Relaxed structures from a DFT study of interstitial H in amorphous In-Ga-Zn oxide (In:Ga:Zn = 1:3:2)

They can include metastable forms and reference structures, such as a clean host or a free molecule. Learned potentials proposed many of the starting structures, and made any amorphous part.

A periodic cell (Ga36HIn12O96Zn24, charge +1), relaxed in HSE06:
169
Lattice="12.8947 0 0 0 12.8947 0 0 0 12.8947" pbc="T T T"
O 11.609 0.126 0.172
O 6.557 9.973 0.176
O 9.259 10.642 0.191
O 9.694 2.875 0.302
Ga 10.665 4.443 0.273
O 11.173 8.398 0.338
O 6.492 7.047 0.578
O 3.302 7.395 0.609
O 6.352 12.648 0.582
Zn 3.517 3.17 0.733
O 7.134 2.788 0.842
Ga 0.746 4.909 0.822
O 12.247 3.722 0.936
In 4.995 8.625 1.006
H 7.229 7.438 1.074
O 4.058 10.458 1.12
O 0.875 9.729 1.204
Zn 2.249 11.246 1.205
Ga 7.65 11.361 1.331
Ga 6.198 1.291 1.505
In 6.712 4.795 1.452
O 0.326 6.571 1.508
O 10.287 5.695 1.58
Ga 10.053 9.565 1.572
O 8.95 12.868 1.602
O 2.243 4.338 1.659
Ga 11.5 7.075 1.681
Zn 1.789 7.939 1.671
Ga 10.741 12.543 1.739
O 0.844 1.513 1.897
O 4.579 2.026 2
Zn 8.857 1.927 2.057
O 11.23 10.847 2.198
O 8.394 9.612 2.386
O 5.079 4.651 2.732
In 12.168 2.539 2.815
Zn 4.62 11.421 2.846
O 2.859 12.242 2.848
O 11.077 8.324 2.935
O 7.863 5.502 3.022
O 4.935 7.851 2.991
O 6.516 11.287 2.962
O 7.174 1.41 3.09
O 11.219 0.631 3.228
Zn 2.207 1.133 3.209
Ga 9.611 4.988 3.238
In 12.742 9.84 3.232
O 10.017 3.154 3.267
Ga 1.902 4.325 3.448
O 1.46 8.556 3.524
Ga 4.672 2.997 3.585
Ga 4.453 6.177 3.569
O 0.094 4.284 3.716
O 2.65 5.938 3.903
O 2.854 2.882 4.033
Ga 7.66 10.168 4.001
O 0.659 11.545 4.152
O 10.714 5.878 4.406
Ga 12.393 0.028 4.521
Ga 7.399 0.322 4.517
O 8.546 11.744 4.548
O 0.322 1.636 4.598
Zn 4.555 8.855 4.599
O 4.042 10.694 4.675
Ga 1.785 7.337 4.822
Zn 7.137 5.696 4.857
Ga 2.414 11.579 4.876
In 10.747 7.862 5.036
O 5.485 2.525 5.103
O 5.243 5.92 5.214
O 11.688 9.709 5.183
Zn 9.531 2.798 5.317
Ga 12.223 4.967 5.286
O 9.011 9.166 5.259
O 6.449 9.45 5.432
O 2.722 0.406 5.513
O 8.329 4.319 5.546
O 0.316 6.628 5.64
O 3.314 7.864 5.745
In 10.011 11.008 5.749
O 8.193 1.443 5.842
O 6.092 12.64 5.766
O 11.66 12.252 6.091
Zn 6.935 3.161 6.222
O 10.858 3.948 6.235
Zn 5.282 10.939 6.233
In 1.417 2.144 6.25
In 4.446 1.192 6.351
O 7.81 6.725 6.351
Ga 7.722 8.486 6.456
Zn 12.838 10.496 6.519
O 1.81 10.623 6.481
O 0.453 4.082 6.6
Ga 4.272 6.565 6.67
Zn 9.42 5.558 6.798
O 10.735 7.139 6.981
O 3.167 2.654 7.094
Zn 1.08 5.764 7.395
In 7.366 0.207 7.501
O 3.022 5.513 7.479
O 9.256 11.791 7.548
O 0.008 1.634 7.709
Ga 11.801 3.167 7.669
Zn 11.209 0.222 7.792
O 4.3 10.852 7.889
O 6.54 3.856 7.964
O 5.418 7.032 8.013
Ga 2.631 10.104 8.031
O 5.49 1.13 8.078
O 10.36 1.925 8.111
O 8.346 8.908 8.169
O 12.313 9.61 8.205
Ga 11.843 7.787 8.299
Ga 3.165 3.936 8.358
Zn 6.817 5.689 8.413
O 6.811 11.36 8.636
O 2.94 8.441 8.686
O 0.383 6.793 8.816
Ga 8.484 10.666 8.794
O 8.77 5.92 8.861
O 7.735 1.374 9.127
O 11.713 4.302 9.099
Ga 6.205 2.47 9.152
Ga 8.993 7.678 9.416
O 12.008 12.358 9.39
O 1.76 3.607 9.481
Ga 4.521 7.75 9.495
Ga 5.285 10.733 9.458
Zn 0.343 1.035 9.559
Ga 9.387 1.807 9.631
Ga 12.753 10.716 9.632
O 1.722 10.755 9.599
O 4.393 3.396 9.677
O 10.762 7.759 9.797
O 2.187 0.632 9.855
Zn 10.08 4.9 9.902
Zn 1.685 7.647 9.99
O 5.535 9.083 10.188
O 9.086 10.509 10.449
Zn 2.874 2.287 10.518
O 6.095 5.906 10.454
O 9.253 3.339 10.639
In 0.19 4.197 10.632
O 3.386 6.72 10.574
Ga 2.59 12.008 10.74
O 4.398 11.629 10.843
O 9.79 0.67 10.998
O 6.494 2.974 11.013
Ga 5.266 4.353 11.003
O 8.292 7.807 11.138
O 12.685 2.147 11.249
Zn 11.652 7.213 11.4
O 12.094 10.509 11.358
O 0.511 8.039 11.511
O 11.259 5.303 11.636
In 10.405 11.718 11.562
Ga 7.239 6.491 11.726
Zn 7.994 9.629 11.811
O 1.427 5.214 12.04
Zn 10.933 1.744 12.109
Ga 8.049 3.215 12.059
Ga 3.117 6.058 12.241
O 2.653 2.101 12.368
O 1.79 12.089 12.41
O 4.437 4.723 12.593
O 7.916 5.034 12.612
Ga 12.794 9.372 12.592
Zn 5.173 11.377 12.585
In 0.9 1.065 12.801

A periodic cell (Ga36HIn12O96Zn24, charge +1), relaxed in r2SCAN:
169
Lattice="12.8947 0 0 0 12.8947 0 0 0 12.8947" pbc="T T T"
O 11.622 0.172 0.124
O 9.674 2.867 0.194
O 6.641 10.074 0.202
O 9.349 10.695 0.151
Ga 10.618 4.459 0.265
O 11.225 8.441 0.281
O 6.267 6.894 0.442
O 3.286 7.416 0.594
Zn 3.505 3.196 0.714
O 6.281 12.702 0.682
Ga 0.731 4.938 0.822
O 7.083 2.889 0.878
O 12.237 3.739 0.88
In 5.123 8.533 0.971
O 4.13 10.377 1.137
Zn 2.33 11.196 1.148
O 0.917 9.748 1.181
In 6.694 5.007 1.39
Ga 7.653 11.425 1.371
O 10.301 5.779 1.519
O 0.36 6.604 1.536
Ga 10.078 9.61 1.536
O 8.925 0.028 1.562
Ga 6.169 1.385 1.558
Ga 11.535 7.129 1.625
O 2.235 4.355 1.656
Zn 1.836 7.973 1.675
Ga 10.721 12.568 1.675
O 0.85 1.528 1.938
Zn 8.853 1.974 2.043
O 4.465 1.994 2.057
O 11.274 10.889 2.129
O 8.437 9.792 2.388
In 12.108 2.575 2.797
O 5.079 4.633 2.753
Zn 4.668 11.395 2.82
O 2.902 12.208 2.798
O 11.084 8.37 2.888
Zn 2.419 1.159 2.964
O 10.039 3.243 3.008
O 7.886 5.561 3.021
O 4.95 7.818 3.002
Ga 9.638 5.031 3.138
O 6.549 11.413 3.084
O 11.184 0.635 3.166
O 7.174 1.485 3.155
In 12.767 9.902 3.189
Ga 1.851 4.364 3.436
O 1.505 8.624 3.519
Ga 4.59 3.032 3.613
Ga 4.46 6.158 3.59
O 0.042 4.364 3.679
O 2.648 5.944 3.938
O 2.748 2.886 4.049
Ga 7.692 10.18 4.043
O 0.647 11.623 4.12
H 7.901 3.337 4.354
O 10.667 5.902 4.405
Ga 12.348 0.088 4.488
Ga 7.301 0.259 4.51
Zn 4.531 8.849 4.548
O 8.543 11.76 4.634
O 12.871 1.801 4.73
O 4.044 10.685 4.653
Zn 7.159 5.684 4.816
Ga 1.791 7.382 4.807
Ga 2.405 11.575 4.808
In 10.799 7.904 4.987
O 5.335 2.41 5.108
O 8.036 3.891 5.141
O 11.713 9.764 5.148
Ga 12.159 5.041 5.239
O 5.271 5.882 5.241
O 9.021 9.143 5.253
O 6.464 9.364 5.437
O 2.605 0.408 5.463
O 0.283 6.698 5.593
O 3.322 7.879 5.754
In 10.029 11.008 5.8
O 5.995 12.571 5.788
O 8.029 1.36 5.968
In 1.372 2.192 6.14
O 11.68 12.281 6.097
Zn 9.391 2.679 6.209
Zn 5.277 10.83 6.23
Zn 6.642 3.043 6.303
O 7.972 6.579 6.303
In 4.322 1.063 6.39
O 10.655 4.166 6.415
Ga 7.759 8.374 6.436
O 1.846 10.598 6.439
Zn 12.87 10.565 6.477
O 0.341 4.163 6.564
Ga 4.276 6.57 6.669
O 10.807 7.321 6.99
O 3.099 2.635 7.079
Zn 9.628 5.766 7.052
Zn 1.069 5.845 7.338
O 2.993 5.506 7.428
In 7.275 0.119 7.545
O 9.259 11.788 7.587
O 12.879 1.733 7.727
Ga 11.837 3.293 7.682
Zn 11.302 0.3 7.776
O 10.26 1.986 7.949
O 4.323 10.835 7.901
O 5.467 1.206 8.05
O 6.748 3.834 7.999
O 5.473 7.011 7.982
Ga 2.656 10.064 8
O 8.329 8.861 8.151
O 12.375 9.696 8.183
Ga 3.115 3.932 8.336
Ga 11.904 7.898 8.337
Zn 6.866 5.683 8.479
O 2.986 8.401 8.671
O 6.81 11.303 8.704
O 0.405 6.821 8.803
Ga 8.499 10.625 8.79
O 8.818 5.993 8.91
O 7.683 1.284 9.193
Ga 6.221 2.473 9.194
O 11.682 4.333 9.152
O 12.096 12.435 9.36
O 1.74 3.598 9.487
Ga 4.568 7.678 9.506
Ga 9.023 7.758 9.501
Ga 5.279 10.663 9.499
Zn 0.424 1.125 9.556
Ga 9.343 1.815 9.563
O 4.405 3.435 9.616
O 1.802 10.767 9.577
Ga 12.839 10.791 9.603
O 2.267 0.663 9.813
O 10.807 7.836 9.82
Zn 10.056 4.935 9.998
Zn 1.729 7.636 9.988
O 5.535 9.023 10.243
O 6.131 5.918 10.406
O 9.165 10.43 10.418
Zn 2.902 2.322 10.543
O 9.163 3.347 10.543
O 3.402 6.633 10.535
In 0.19 4.234 10.665
Ga 2.641 12.04 10.726
O 9.903 0.677 10.859
O 4.44 11.624 10.866
O 6.447 2.99 11.034
Ga 5.24 4.405 10.976
O 12.713 2.168 11.23
O 8.296 7.847 11.184
O 12.184 10.556 11.32
Zn 11.676 7.239 11.416
O 0.557 8.042 11.486
In 10.463 11.723 11.494
O 11.245 5.338 11.634
Ga 7.193 6.557 11.783
Zn 8.061 9.658 11.863
Zn 10.943 1.783 12.039
O 1.419 5.252 12.044
Ga 8.02 3.261 12.053
Ga 3.12 6.078 12.253
O 2.649 2.078 12.38
O 1.826 12.088 12.393
O 4.375 4.683 12.559
O 8.026 5.076 12.557
Ga 12.856 9.4 12.552
Zn 5.2 11.384 12.617
In 0.871 1.051 12.82

A periodic cell (Ga36HIn12O96Zn24, charge +1), relaxed in HSE06:
169
Lattice="12.8947 0 0 0 12.8947 0 0 0 12.8947" pbc="T T T"
O 11.611 0.159 0.13
O 9.691 2.877 0.18
O 6.632 10.055 0.216
O 9.338 10.689 0.161
Ga 10.639 4.458 0.269
O 11.213 8.453 0.288
O 6.265 6.886 0.46
O 3.285 7.419 0.583
Zn 3.504 3.194 0.709
O 6.301 12.699 0.677
Ga 0.736 4.947 0.817
O 7.115 2.887 0.887
O 12.249 3.748 0.892
In 5.116 8.523 0.981
O 4.126 10.369 1.137
O 0.897 9.752 1.176
Zn 2.325 11.192 1.151
In 6.732 5.011 1.409
Ga 7.649 11.419 1.38
O 10.312 5.777 1.517
O 0.347 6.608 1.52
Ga 10.076 9.616 1.549
O 8.931 0.022 1.571
Ga 6.194 1.381 1.551
Ga 11.529 7.139 1.619
O 2.229 4.354 1.65
Zn 1.82 7.977 1.653
Ga 10.725 12.567 1.686
O 0.838 1.525 1.924
O 4.501 2.006 2.032
Zn 8.861 1.977 2.044
O 11.273 10.888 2.142
O 8.439 9.794 2.399
In 12.123 2.575 2.799
O 5.11 4.638 2.75
Zn 4.652 11.379 2.825
O 2.891 12.21 2.808
O 11.076 8.369 2.888
Zn 2.381 1.153 2.99
O 10.063 3.245 3.001
O 7.917 5.546 3.031
O 4.948 7.814 3.002
Ga 9.671 5.031 3.14
O 6.539 11.397 3.074
O 11.199 0.64 3.166
O 7.18 1.479 3.157
In 12.761 9.893 3.194
Ga 1.864 4.354 3.429
O 1.48 8.604 3.51
Ga 4.608 3.028 3.587
Ga 4.472 6.152 3.587
O 0.06 4.345 3.696
O 2.664 5.931 3.923
O 2.774 2.881 4.02
Ga 7.683 10.195 4.042
O 0.645 11.604 4.126
H 7.904 3.342 4.377
O 10.695 5.913 4.401
Ga 12.355 0.077 4.48
Ga 7.307 0.275 4.524
Zn 4.55 8.839 4.562
O 8.535 11.769 4.63
O 0.036 1.771 4.704
O 4.031 10.672 4.656
Zn 7.175 5.684 4.822
Ga 1.805 7.368 4.788
Ga 2.402 11.575 4.819
In 10.762 7.918 4.977
O 5.332 2.427 5.1
O 11.691 9.765 5.143
O 8.036 3.888 5.164
Ga 12.182 5.052 5.244
O 5.283 5.883 5.236
O 9.016 9.166 5.255
O 6.465 9.376 5.441
O 2.61 0.402 5.481
O 0.324 6.676 5.599
O 3.333 7.851 5.739
In 10.017 11.023 5.792
O 5.992 12.584 5.783
O 8.029 1.359 5.982
O 11.663 12.286 6.08
In 1.36 2.183 6.163
Zn 9.389 2.688 6.234
Zn 5.265 10.848 6.226
Zn 6.636 3.035 6.315
O 7.999 6.613 6.274
In 4.322 1.086 6.369
O 10.66 4.179 6.426
Ga 7.761 8.394 6.437
O 1.832 10.609 6.446
Zn 12.854 10.555 6.474
O 0.338 4.157 6.572
Ga 4.281 6.547 6.663
O 10.822 7.334 6.969
O 3.086 2.63 7.077
Zn 9.633 5.788 7.052
Zn 1.085 5.85 7.34
O 3.005 5.486 7.433
In 7.267 0.122 7.544
O 9.236 11.771 7.574
O 12.87 1.748 7.727
Ga 11.836 3.311 7.687
Zn 11.315 0.315 7.761
O 4.309 10.848 7.9
O 5.484 1.239 8.012
O 10.256 1.99 7.956
O 6.754 3.83 8.012
O 5.456 6.991 7.991
Ga 2.642 10.087 8.006
O 8.322 8.863 8.157
O 12.376 9.7 8.19
Ga 3.119 3.916 8.343
Ga 11.897 7.908 8.331
Zn 6.855 5.671 8.522
O 2.965 8.418 8.651
O 6.797 11.309 8.689
O 0.394 6.833 8.791
Ga 8.481 10.628 8.791
O 8.822 5.992 8.909
O 7.679 1.267 9.198
Ga 6.231 2.471 9.198
O 11.695 4.318 9.176
O 12.125 12.44 9.321
O 1.752 3.593 9.499
Ga 4.537 7.705 9.479
Ga 9.01 7.752 9.501
Ga 5.268 10.679 9.491
Zn 0.436 1.118 9.552
Ga 9.335 1.802 9.566
O 4.412 3.422 9.617
O 1.792 10.768 9.591
Ga 12.83 10.797 9.607
O 2.275 0.653 9.818
O 10.793 7.843 9.808
Zn 10.059 4.918 10.004
Zn 1.713 7.647 9.98
O 5.517 9.035 10.209
O 6.133 5.893 10.429
O 9.129 10.457 10.427
Zn 2.912 2.307 10.547
O 9.15 3.334 10.538
O 3.391 6.671 10.532
In 0.202 4.21 10.676
Ga 2.639 12.036 10.735
O 9.932 0.662 10.837
O 4.436 11.622 10.871
O 6.45 2.976 11.044
Ga 5.243 4.383 10.984
O 12.725 2.159 11.242
O 8.273 7.841 11.177
O 12.159 10.574 11.318
Zn 11.674 7.238 11.399
O 0.535 8.07 11.477
In 10.431 11.715 11.518
O 11.249 5.337 11.638
Ga 7.181 6.553 11.796
Zn 8.052 9.648 11.871
Zn 10.947 1.765 12.039
O 1.408 5.263 12.036
Ga 8.026 3.266 12.057
Ga 3.117 6.086 12.236
O 2.643 2.073 12.382
O 1.824 12.095 12.398
O 4.345 4.681 12.532
Ga 12.831 9.415 12.55
O 8.017 5.076 12.564
Zn 5.207 11.378 12.624
In 0.878 1.05 12.82

A periodic cell (Ga36HIn12O96Zn24, charge -1), relaxed in r2SCAN:
169
Lattice="12.8947 0 0 0 12.8947 0 0 0 12.8947" pbc="T T T"
O 11.591 0.168 0.133
O 6.634 10 0.106
O 9.343 10.659 0.088
Ga 10.641 4.462 0.248
O 9.677 2.871 0.321
O 11.214 8.406 0.289
O 6.321 6.893 0.537
O 6.297 12.65 0.507
Zn 3.376 3.277 0.601
O 3.273 7.437 0.6
O 12.231 3.761 0.934
Ga 0.727 4.958 0.873
O 7.136 2.739 1.004
In 5.127 8.528 1.023
O 4.086 10.353 1.079
O 0.892 9.716 1.231
Zn 2.29 11.178 1.159
Ga 7.626 11.349 1.273
Ga 5.972 1.281 1.405
In 6.732 4.964 1.476
O 10.288 5.766 1.507
O 0.333 6.63 1.547
Ga 10.086 9.618 1.514
O 8.884 12.889 1.541
O 2.245 4.418 1.691
Ga 11.508 7.128 1.689
Zn 1.847 7.957 1.725
Ga 10.693 12.567 1.702
O 4.314 2.068 1.762
O 0.845 1.521 1.893
Zn 8.822 1.964 2.027
O 11.294 10.89 2.121
O 8.474 9.822 2.366
Zn 2.542 1.229 2.728
O 2.874 12.248 2.747
O 5.188 4.545 2.829
O 6.428 11.148 2.836
Zn 4.606 11.47 2.819
In 12.211 2.585 2.866
O 10.98 8.385 2.896
O 4.931 7.781 3.025
O 7.974 5.406 3.078
O 11.223 0.621 3.187
Ga 9.76 5.064 3.189
O 6.007 1.156 3.283
O 10.189 3.272 3.308
In 12.719 9.819 3.261
Ga 2.04 4.262 3.499
H 8.381 1.729 3.6
Ga 4.848 2.765 3.57
O 1.473 8.531 3.565
O 0.226 4.325 3.739
Ga 4.574 6.086 3.655
O 2.949 2.747 3.987
Ga 7.636 10.328 3.971
O 2.781 5.859 4.051
O 0.673 11.555 4.127
O 10.889 5.981 4.309
Ga 12.431 0.06 4.471
Ga 7.335 0.632 4.496
O 8.413 11.982 4.491
Zn 4.561 8.88 4.555
O 0.124 1.738 4.717
O 4.003 10.72 4.654
Zn 7.271 5.712 4.86
Ga 1.869 7.315 4.86
Ga 2.388 11.606 4.904
In 10.456 7.915 5.031
O 8.938 9.493 5.224
O 11.606 9.717 5.151
O 5.398 2.768 5.321
Zn 9.477 2.897 5.262
Ga 12.303 5.025 5.284
O 5.43 6.04 5.299
O 6.379 9.492 5.426
In 9.973 11.255 5.619
O 2.686 0.365 5.658
O 0.455 6.605 5.739
O 8.307 4.386 5.806
O 8.395 7.028 5.752
O 3.379 7.904 5.787
O 6.058 12.715 5.811
O 8.104 1.579 5.978
O 11.704 12.283 6.082
O 10.88 4.017 6.192
Zn 5.245 11.007 6.198
In 1.409 2.101 6.253
In 4.442 1.229 6.4
Zn 6.894 3.243 6.401
Ga 7.713 8.576 6.363
Zn 12.776 10.43 6.489
O 1.758 10.568 6.462
O 0.474 4.072 6.639
Ga 4.355 6.616 6.704
Zn 9.519 5.59 6.839
O 10.837 7.13 6.959
O 3.123 2.642 7.171
Zn 1.153 5.73 7.436
In 7.32 0.232 7.524
O 3.117 5.548 7.52
O 9.254 11.864 7.526
Ga 11.792 3.196 7.632
O 12.863 1.631 7.741
Zn 11.196 0.253 7.784
O 4.288 10.848 7.869
O 5.547 7.061 8.036
Ga 2.626 10.077 7.994
O 10.319 1.956 8.087
O 8.328 8.888 8.098
O 5.395 1.065 8.209
O 6.46 3.828 8.159
O 12.365 9.558 8.214
Ga 11.897 7.733 8.306
Ga 3.191 3.958 8.386
Zn 6.782 5.614 8.646
O 6.823 11.345 8.636
O 2.966 8.417 8.664
Ga 8.509 10.663 8.719
O 8.739 5.954 8.766
O 0.408 6.71 8.889
O 11.639 4.324 9.074
O 7.686 1.344 9.209
Ga 6.123 2.385 9.283
Ga 8.979 7.699 9.399
Ga 5.278 10.747 9.439
O 11.945 12.322 9.407
O 1.725 3.692 9.461
Ga 4.552 7.758 9.504
Zn 0.256 1.054 9.586
Ga 9.35 1.848 9.612
O 1.742 10.741 9.576
Ga 12.778 10.696 9.615
O 2.11 0.626 9.828
O 4.338 3.365 9.761
O 10.758 7.708 9.777
Zn 10.018 4.923 9.896
Zn 1.712 7.648 9.987
O 5.537 9.107 10.2
O 9.178 10.424 10.345
Zn 2.757 2.3 10.48
O 6.114 5.871 10.516
O 9.176 3.367 10.647
In 0.146 4.28 10.611
O 3.406 6.712 10.554
Ga 2.578 12.019 10.72
O 4.389 11.649 10.821
O 9.762 0.687 10.969
Ga 5.234 4.347 11.059
O 8.271 7.783 11.111
O 12.603 2.188 11.197
O 6.417 2.913 11.153
Zn 11.637 7.245 11.416
O 12.161 10.517 11.356
O 0.528 8.042 11.482
In 10.454 11.728 11.451
O 11.217 5.325 11.601
Zn 8.068 9.621 11.77
Ga 7.196 6.535 11.858
Zn 10.883 1.781 12.078
Ga 8.008 3.201 12.129
O 1.387 5.257 12.066
Ga 3.081 6.116 12.248
O 2.467 2.149 12.314
O 1.785 12.072 12.396
O 4.34 4.741 12.584
O 7.978 5.014 12.631
Ga 12.843 9.371 12.595
Zn 5.158 11.292 12.558
In 0.789 1.03 12.786

A periodic cell (Ga36HIn12O96Zn24, charge -1), relaxed in HSE06:
169
Lattice="12.8947 0 0 0 12.8947 0 0 0 12.8947" pbc="T T T"
O 11.59 0.157 0.141
O 6.63 9.989 0.123
O 9.342 10.65 0.099
O 9.685 2.878 0.315
Ga 10.656 4.458 0.257
O 11.204 8.415 0.292
O 6.316 6.886 0.54
O 6.301 12.648 0.519
Zn 3.38 3.275 0.605
O 3.269 7.431 0.591
O 12.239 3.763 0.945
Ga 0.728 4.961 0.87
O 7.152 2.739 0.999
In 5.115 8.511 1.024
O 4.086 10.336 1.079
O 0.877 9.718 1.219
Zn 2.288 11.172 1.155
Ga 7.619 11.345 1.288
Ga 5.989 1.286 1.405
In 6.765 4.974 1.488
O 10.301 5.764 1.506
O 0.321 6.628 1.532
Ga 10.084 9.623 1.531
O 8.891 12.877 1.549
O 2.238 4.417 1.686
Ga 11.503 7.137 1.679
Zn 1.827 7.958 1.701
Ga 10.698 12.563 1.708
O 4.336 2.068 1.759
O 0.849 1.526 1.889
Zn 8.824 1.953 2.027
O 11.293 10.887 2.135
O 8.472 9.828 2.377
Zn 2.549 1.224 2.726
O 2.873 12.241 2.747
O 5.216 4.553 2.823
O 6.431 11.161 2.85
Zn 4.594 11.429 2.818
In 12.226 2.582 2.871
O 10.98 8.384 2.894
O 4.931 7.779 3.022
O 8 5.419 3.074
O 11.243 0.626 3.177
Ga 9.782 5.07 3.19
O 6.056 1.201 3.277
O 10.217 3.287 3.313
In 12.718 9.819 3.265
Ga 2.046 4.256 3.491
H 8.435 1.731 3.629
Ga 4.866 2.774 3.563
Ga 4.579 6.085 3.648
O 1.452 8.517 3.553
O 0.237 4.309 3.751
O 2.971 2.753 3.963
O 2.788 5.853 4.03
Ga 7.639 10.339 3.978
O 0.675 11.547 4.134
O 10.893 5.989 4.32
Ga 12.433 0.054 4.465
Ga 7.338 0.633 4.509
O 8.415 11.984 4.506
Zn 4.575 8.865 4.572
O 0.148 1.72 4.712
O 3.993 10.705 4.658
Ga 1.87 7.302 4.838
Zn 7.282 5.727 4.853
Ga 2.389 11.61 4.911
In 10.464 7.922 5.028
O 11.605 9.718 5.144
O 8.948 9.497 5.223
O 5.391 2.77 5.321
Zn 9.471 2.908 5.257
Ga 12.306 5.018 5.285
O 5.43 6.041 5.29
O 6.393 9.498 5.43
In 9.963 11.254 5.633
O 2.694 0.368 5.662
O 0.467 6.587 5.722
O 8.3 4.392 5.799
O 8.399 7.042 5.75
O 3.377 7.876 5.771
O 6.05 12.723 5.811
O 8.093 1.578 5.988
O 11.683 12.287 6.064
O 10.878 4.028 6.204
Zn 5.239 11.014 6.194
In 1.396 2.092 6.264
In 4.438 1.245 6.395
Zn 6.893 3.243 6.402
Ga 7.731 8.589 6.362
Zn 12.772 10.432 6.484
O 1.753 10.585 6.47
O 0.465 4.065 6.645
Ga 4.347 6.591 6.697
Zn 9.519 5.602 6.83
O 10.833 7.157 6.952
O 3.106 2.637 7.166
Zn 1.149 5.738 7.428
In 7.309 0.232 7.522
O 3.111 5.527 7.516
O 9.233 11.851 7.523
Ga 11.79 3.206 7.64
O 12.859 1.64 7.742
Zn 11.21 0.265 7.774
O 4.281 10.859 7.869
O 5.519 7.039 8.04
Ga 2.619 10.1 8
O 10.324 1.958 8.101
O 8.319 8.891 8.105
O 5.404 1.085 8.189
O 6.486 3.824 8.169
O 12.356 9.576 8.216
Ga 11.883 7.757 8.303
Ga 3.177 3.943 8.389
O 6.812 11.352 8.633
Zn 6.78 5.613 8.66
O 2.951 8.436 8.651
Ga 8.492 10.666 8.727
O 8.745 5.954 8.772
O 0.399 6.741 8.86
O 11.654 4.312 9.096
O 7.684 1.324 9.211
Ga 6.136 2.385 9.28
Ga 8.973 7.695 9.401
Ga 5.269 10.757 9.435
O 11.964 12.331 9.383
O 1.731 3.687 9.483
Ga 4.527 7.774 9.483
Zn 0.269 1.046 9.583
Ga 9.344 1.829 9.615
O 1.736 10.75 9.584
Ga 12.772 10.709 9.615
O 4.344 3.36 9.749
O 2.12 0.624 9.837
O 10.748 7.725 9.774
Zn 10.02 4.901 9.901
Zn 1.697 7.656 9.976
O 5.519 9.112 10.175
O 9.15 10.444 10.355
Zn 2.772 2.294 10.493
O 6.113 5.855 10.526
O 9.169 3.348 10.646
In 0.149 4.243 10.631
O 3.393 6.742 10.553
Ga 2.578 12.019 10.728
O 4.385 11.644 10.827
O 9.78 0.668 10.96
Ga 5.233 4.335 11.053
O 8.252 7.778 11.106
O 12.61 2.174 11.214
O 6.419 2.909 11.152
Zn 11.639 7.235 11.4
O 12.146 10.533 11.352
O 0.51 8.061 11.474
In 10.432 11.715 11.471
O 11.223 5.315 11.608
Zn 8.066 9.611 11.784
Ga 7.182 6.532 11.861
Zn 10.88 1.762 12.084
Ga 8.009 3.207 12.13
O 1.373 5.262 12.06
Ga 3.072 6.117 12.232
O 2.463 2.146 12.322
O 1.785 12.083 12.4
O 4.311 4.735 12.551
O 7.966 5.015 12.632
Ga 12.82 9.378 12.589
Zn 5.167 11.286 12.564
In 0.793 1.031 12.793
